Relaxed structures: F-43m GaAs(111)A on R-3m Bi2Se3(0001)

4 cells of GaAs(111)A on 4 of Bi2Se3(0001), with [10-1] along [1-210]; the film is strained by +3.8% and +3.8% in the plane and −1.5% along its normal. The learned potential PET-MAD placed the film on the substrate, for up to three pairs of terminations. DFT then relaxed up to 6 Å on each side of the interface, with the rest of the substrate held and the rest of the film rigid, and the same atoms of each slab alone.

The interface (28 As, 24 Bi, 28 Ga and 36 Se atoms), relaxed in r2SCAN+rVV10:
116
Lattice="8.2951 0 0 -4.1476 7.1838 0 0 0 64" pbc="T T F"
Se 0.008 0.007 7.085
Se 4.156 0.007 7.085
Se -2.066 3.599 7.085
Se 2.082 3.599 7.085
Bi 2.08 1.204 8.624
Bi 6.228 1.204 8.624
Bi 0.006 4.795 8.624
Bi 4.154 4.795 8.624
Se 0.005 2.398 10.56
Se 4.153 2.398 10.56
Se -2.069 5.99 10.56
Se 2.079 5.99 10.56
Bi 0 0 12.479
Bi 4.148 0 12.479
Bi -2.074 3.592 12.479
Bi 2.074 3.592 12.479
Se 2.074 1.197 14.038
Se 6.221 1.197 14.038
Se 0 4.789 14.038
Se 4.148 4.789 14.038
Se 0 2.395 16.785
Se 4.148 2.395 16.785
Se -2.074 5.986 16.785
Se 2.074 5.986 16.785
Bi 0 0 18.343
Bi 4.148 0 18.343
Bi -2.074 3.592 18.343
Bi 2.074 3.592 18.343
Se 2.074 1.197 20.279
Se 6.221 1.197 20.279
Se 0 4.789 20.279
Se 4.148 4.789 20.279
Bi 0 2.395 22.214
Bi 4.148 2.395 22.214
Bi -2.074 5.986 22.214
Bi 2.074 5.986 22.214
Se 0 0 23.773
Se 4.148 0 23.773
Se -2.074 3.592 23.773
Se 2.074 3.592 23.773
Se 2.074 1.197 26.52
Se 6.221 1.197 26.52
Se 0 4.789 26.52
Se 4.148 4.789 26.52
Bi 0 2.395 28.078
Bi 4.148 2.395 28.078
Bi -2.074 5.986 28.078
Bi 2.074 5.986 28.078
Se 4.142 0.006 30.031
Se 8.283 0.006 30.031
Se 2.067 3.595 29.997
Se 6.213 3.592 30.031
Bi 2.06 1.163 31.939
Bi 6.209 1.203 31.936
Bi -0.047 4.815 31.939
Bi 4.17 4.816 31.939
Se -0.012 2.405 33.487
Se 4.13 2.404 33.485
Se -2.089 5.994 33.536
Se 2.058 5.99 33.487
Ga 0.149 2.487 36.275
Ga 4.02 2.47 36.271
Ga 2.07 5.814 36.275
As 2.086 0.99 36.47
As 6.236 1.191 36.54
As -0.205 4.91 36.465
As 4.335 4.885 36.469
Ga 2.087 1.195 38.94
Ga 0.006 4.789 38.934
Ga 4.159 4.784 38.939
Ga 6.234 1.193 39.015
As -2.062 3.594 39.744
As 2.083 3.59 39.739
As -4.127 7.175 39.743
As 0.007 7.177 39.744
Ga -2.047 3.58 42.191
Ga 2.1 3.58 42.191
Ga -4.121 7.172 42.191
Ga 0.026 7.172 42.191
As 0.026 2.382 42.957
As 4.173 2.382 42.957
As -2.048 5.974 42.957
As 2.1 5.974 42.957
Ga 0.026 2.382 45.404
Ga 4.174 2.382 45.404
Ga -2.047 5.974 45.404
Ga 2.1 5.974 45.404
As 2.1 1.185 46.169
As 6.247 1.185 46.169
As 0.026 4.777 46.169
As 4.174 4.777 46.169
Ga 2.1 1.185 48.616
Ga 6.248 1.185 48.616
Ga 0.026 4.777 48.616
Ga 4.174 4.777 48.616
As -2.048 3.579 49.382
As 2.1 3.579 49.382
As -4.122 7.171 49.382
As 0.026 7.171 49.382
Ga -2.047 3.58 51.829
Ga 2.1 3.58 51.829
Ga -4.121 7.172 51.829
Ga 0.026 7.172 51.829
As 0.026 2.389 52.522
As -2.042 5.971 52.524
As 2.095 5.971 52.52
As 4.173 2.382 52.787
Ga 0.021 2.552 54.945
Ga -1.909 5.893 54.948
Ga 1.947 5.89 54.943
Ga 4.158 2.385 55.401
As 1.957 1.106 55.782
As 6.372 1.11 55.77
As 4.167 4.934 55.776
As 0.02 4.778 56.012
Ga -4.137 7.172 56.935

The strained slab of F-43m GaAs(111)A alone (28 As and 28 Ga atoms), relaxed in r2SCAN+rVV10:
56
Lattice="8.2951 0 0 -4.1476 7.1838 0 0 0 33.6" pbc="T T F"
Ga 0.156 2.502 6.535
Ga 3.981 2.493 6.538
Ga 2.06 5.801 6.535
As 2.076 0.994 6.58
As 6.222 1.199 6.634
As -0.213 4.914 6.574
As 4.327 4.892 6.579
Ga 2.072 1.203 9.072
Ga 6.219 1.205 9.137
Ga -0.009 4.8 9.066
Ga 4.147 4.796 9.072
As 0.004 0.004 9.879
As 4.141 0.004 9.88
As -2.075 3.604 9.88
As 2.07 3.6 9.882
Ga 0.004 0.005 12.332
Ga 4.152 0.005 12.332
Ga -2.07 3.596 12.332
Ga 2.078 3.596 12.332
As 0.004 2.399 13.098
As 4.151 2.399 13.098
As -2.07 5.991 13.098
As 2.078 5.991 13.098
Ga 0.004 2.399 15.545
Ga 4.152 2.399 15.545
Ga -2.07 5.991 15.545
Ga 2.078 5.991 15.545
As 2.078 1.202 16.311
As 6.225 1.202 16.311
As 0.004 4.793 16.311
As 4.151 4.793 16.311
Ga 2.078 1.202 18.758
Ga 6.226 1.202 18.758
Ga 0.004 4.794 18.758
Ga 4.152 4.794 18.758
As 0.004 0.004 19.523
As 4.151 0.004 19.523
As -2.07 3.596 19.523
As 2.078 3.596 19.523
Ga 0.004 0.005 21.97
Ga 4.152 0.005 21.97
Ga -2.07 3.596 21.97
Ga 2.078 3.596 21.97
As 0.004 2.406 22.663
As -2.064 5.988 22.665
As 2.073 5.988 22.661
As 4.151 2.399 22.928
Ga -0.001 2.568 25.086
Ga -1.931 5.91 25.089
Ga 1.925 5.907 25.084
Ga 4.136 2.402 25.542
As 1.935 1.122 25.924
As 6.35 1.127 25.911
As 4.145 4.951 25.917
As -0.003 4.795 26.153
Ga 8.284 0.005 27.077

The interface (28 As, 24 Bi, 28 Ga and 36 Se atoms), relaxed in r2SCAN+rVV10:
116
Lattice="8.2951 0 0 -4.1476 7.1838 0 0 0 64" pbc="T T F"
Se 0.008 0.007 7.31
Se 4.156 0.007 7.31
Se -2.066 3.599 7.31
Se 2.082 3.599 7.31
Bi 2.08 1.204 8.849
Bi 6.228 1.204 8.849
Bi 0.006 4.795 8.849
Bi 4.154 4.795 8.849
Se 0.005 2.398 10.786
Se 4.153 2.398 10.786
Se -2.069 5.99 10.786
Se 2.079 5.99 10.786
Bi 0 0 12.705
Bi 4.148 0 12.705
Bi -2.074 3.592 12.705
Bi 2.074 3.592 12.705
Se 2.074 1.197 14.263
Se 6.221 1.197 14.263
Se 0 4.789 14.263
Se 4.148 4.789 14.263
Se 0 2.395 17.01
Se 4.148 2.395 17.01
Se -2.074 5.986 17.01
Se 2.074 5.986 17.01
Bi 0 0 18.569
Bi 4.148 0 18.569
Bi -2.074 3.592 18.569
Bi 2.074 3.592 18.569
Se 2.074 1.197 20.504
Se 6.221 1.197 20.504
Se 0 4.789 20.504
Se 4.148 4.789 20.504
Bi 0 2.395 22.44
Bi 4.148 2.395 22.44
Bi -2.074 5.986 22.44
Bi 2.074 5.986 22.44
Se 0 0 23.998
Se 4.148 0 23.998
Se -2.074 3.592 23.998
Se 2.074 3.592 23.998
Se 2.074 1.197 26.745
Se 6.221 1.197 26.745
Se 0 4.789 26.745
Se 4.148 4.789 26.745
Bi 0 2.395 28.304
Bi 4.148 2.395 28.304
Bi -2.074 5.986 28.304
Bi 2.074 5.986 28.304
Se 4.22 0.013 30.155
Se 0.056 0.012 30.348
Se 6.122 3.617 30.261
Se 2.06 3.585 30.383
Bi 6.15 1.151 32.062
Bi 4.112 4.838 32.148
Bi 2.202 1.326 32.256
Bi -0.118 4.686 32.339
Se 1.829 5.976 33.839
Se 4.276 2.374 33.887
Se -2.158 5.943 33.958
As 1.046 2.963 34.147
Se -0.549 1.248 34.465
Ga 3.676 2.137 36.399
Ga -2.525 5.716 36.443
Ga 1.584 5.665 36.391
Ga -0.604 1.993 36.755
As 1.619 0.906 37.248
As -0.486 4.446 37.181
As 3.687 4.516 37.164
As 5.625 0.825 37.323
Ga 1.614 0.868 39.705
Ga -0.478 4.464 39.668
Ga 3.668 4.464 39.66
Ga 5.718 0.856 39.752
As 1.595 3.259 40.455
As 5.743 3.259 40.455
As -0.478 6.851 40.455
As 3.669 6.851 40.455
Ga 1.596 3.259 42.902
Ga 5.743 3.259 42.902
Ga -0.478 6.851 42.902
Ga 3.67 6.851 42.902
As -0.479 2.062 43.667
As 3.669 2.062 43.667
As -2.552 5.653 43.667
As 1.595 5.653 43.667
Ga -0.478 2.062 46.114
Ga 3.67 2.062 46.114
Ga -2.552 5.654 46.114
Ga 1.596 5.654 46.114
As 1.595 0.864 46.88
As 5.743 0.864 46.88
As -0.479 4.456 46.88
As 3.669 4.456 46.88
Ga 1.596 0.864 49.327
Ga 5.743 0.864 49.327
Ga -0.478 4.456 49.327
Ga 3.67 4.456 49.327
As 1.595 3.259 50.093
As 5.743 3.259 50.093
As -0.478 6.851 50.093
As 3.669 6.851 50.093
Ga 3.663 6.85 52.543
Ga 1.605 3.249 52.553
Ga 5.718 3.248 52.552
Ga -0.485 6.869 52.552
As -0.486 2.081 53.326
As 3.662 2.061 53.295
As -2.54 5.642 53.323
As 1.571 5.643 53.326
Ga -0.489 1.522 55.722
Ga 3.655 2.062 55.749
Ga -3.023 5.916 55.719
Ga 2.056 5.923 55.722
As 1.616 0.878 56.772
As 5.7 0.881 56.77
As 3.66 4.422 56.774

The strained slab of F-43m GaAs(111)A alone (28 As and 28 Ga atoms), relaxed in r2SCAN+rVV10:
56
Lattice="8.2951 0 0 -4.1476 7.1838 0 0 0 35.84" pbc="T T F"
As 1.618 3.286 6.852
Ga -0.189 2.224 8.402
Ga 3.425 2.239 8.393
Ga 1.63 5.38 8.402
As 5.771 0.887 8.885
Ga -2.508 5.665 9.326
As 1.63 0.861 9.46
As -0.446 4.475 9.476
As 3.72 4.483 9.458
Ga 5.781 0.88 11.553
Ga 1.631 0.86 11.896
Ga -0.462 4.485 11.907
Ga 3.724 4.485 11.896
As 1.634 3.275 12.582
As 5.782 3.275 12.582
As -0.44 6.867 12.582
As 3.708 6.867 12.582
Ga 1.635 3.275 15.029
Ga 5.782 3.275 15.029
Ga -0.439 6.867 15.029
Ga 3.708 6.867 15.029
As -0.44 2.078 15.795
As 3.708 2.078 15.795
As -2.513 5.669 15.795
As 1.634 5.669 15.795
Ga -0.439 2.078 18.241
Ga 3.708 2.078 18.241
Ga -2.513 5.67 18.241
Ga 1.635 5.67 18.241
As 1.634 0.88 19.007
As 5.782 0.88 19.007
As -0.44 4.472 19.007
As 3.708 4.472 19.007
Ga 1.635 0.88 21.454
Ga 5.782 0.88 21.454
Ga -0.439 4.472 21.454
Ga 3.708 4.472 21.454
As 1.634 3.275 22.22
As 5.782 3.275 22.22
As -0.44 6.867 22.22
As 3.708 6.867 22.22
Ga 1.644 3.265 24.68
Ga 5.757 3.264 24.679
Ga -0.446 6.885 24.679
Ga 3.702 6.866 24.67
As 3.7 2.077 25.423
As -2.502 5.658 25.45
As -0.447 2.097 25.453
As 1.61 5.659 25.453
Ga -0.45 1.538 27.849
Ga -2.984 5.932 27.846
Ga 2.094 5.939 27.849
Ga 3.694 2.078 27.877
As 1.654 0.894 28.899
As 5.739 0.897 28.897
As 3.699 4.438 28.901
